TiCoGe2 (P4/nmm)

The starting structure is a guess, made by putting other elements into a known structure and scaling its cell.

Method
Our DFT code relaxed the cell in r2SCAN, with our DFT code's soft PAW datasets, plane waves to 500 eV, Gaussian smearing of 0.1 eV. That geometry also served for the hybrid HSE06 (our DFT code). A copy was also relaxed with PBEsol (our DFT code) and the machine-learned potential PET-OMat-S.

Computing times, on virtual CPUs of a shared AMD EPYC server
Method | k-points | One run
r2SCAN (our DFT code) | 10×10×5 | 80 s on 1 CPU
r2SCAN (VASP) | 10×10×5 | not given
PBEsol (our DFT code) | 10×10×5 | 42 s on 1 CPU
r2SCAN+rVV10 (our DFT code) | 10×10×5 | 44 s on 1 CPU
HSE06 (our DFT code) | 10×10×5 | 2.8 min on 8 CPUs
PET-OMat-S | n/a | under 1 s on 1 CPU
PBEsol+DMFT (w2dynamics) | 10×10×4 | not given
One run is the wall time to compute the 8-atom cell from scratch, at fixed geometry with those k-points, plus any analysis of its bands, orbitals and charges, which differs between methods. DMFT's k-points and times are for primitive cells, which can have fewer atoms, and one run covers its bands and all the iterations of its loop.

The properties listed below are for a state with no moment on Co. HSE06 tends to make a metal's bands too wide and its moments too large, so a GGA is often nearer to measurement. The density of states is a broadened average over interpolated bands, and can be 20% or more from the value at the Fermi level itself.

Properties
Property | Method and value
Formation energy (eV/atom) | r2SCAN gives −0.363, PBEsol gives −0.507, PET-OMat-S gives −0.423
Volume per atom (Å³) | r2SCAN gives 14.31, PBEsol gives 14.03, PET-OMat-S gives 14.66
Bulk modulus (GPa) | PBEsol gives 141, PET-OMat-S gives 121
Density of states at E_F (states/eV per atom) | r2SCAN gives 0.56, HSE06 gives 0.39, PBEsol gives 0.61
Shear modulus (GPa) | PBEsol gives 86, PET-OMat-S gives 73
Debye temperature from elasticity (K) | PBEsol gives 466, PET-OMat-S gives 433
Highest phonon at Γ (cm⁻¹) | PBEsol gives 323, PET-OMat-S gives 305

It has no band gap in r2SCAN, and the states at the Fermi level are mainly Ti d and Co d. It has none in HSE06 either. Dynamical mean-field theory (PBEsol+DMFT in w2dynamics; U = 7.3 eV and J = 0.88 eV on Co d; U = 3.7 eV and J = 0.57 eV on Ti d) describes the paramagnet at 600 K. Such results depend on U and J. The paramagnet is a Fermi liquid. It has a mass enhancement of 1.3 and no large unscreened d moment.

Stability
At 0 K, PBEsol finds no imaginary vibration at the zone centre.

Structure
{"space_group": "P4/nmm (No. 129, origin choice 1)", "abc_angstrom": [3.704, 3.704, 8.347], "angles": [90, 90, 90], "sites": [["Ti", "2c", 0.5, 0, 0.2511], ["Co", "2a", 0, 0, 0], ["Ge", "2b", 0, 0, 0.5], ["Ge", "2c", 0, 0.5, 0.1699]]}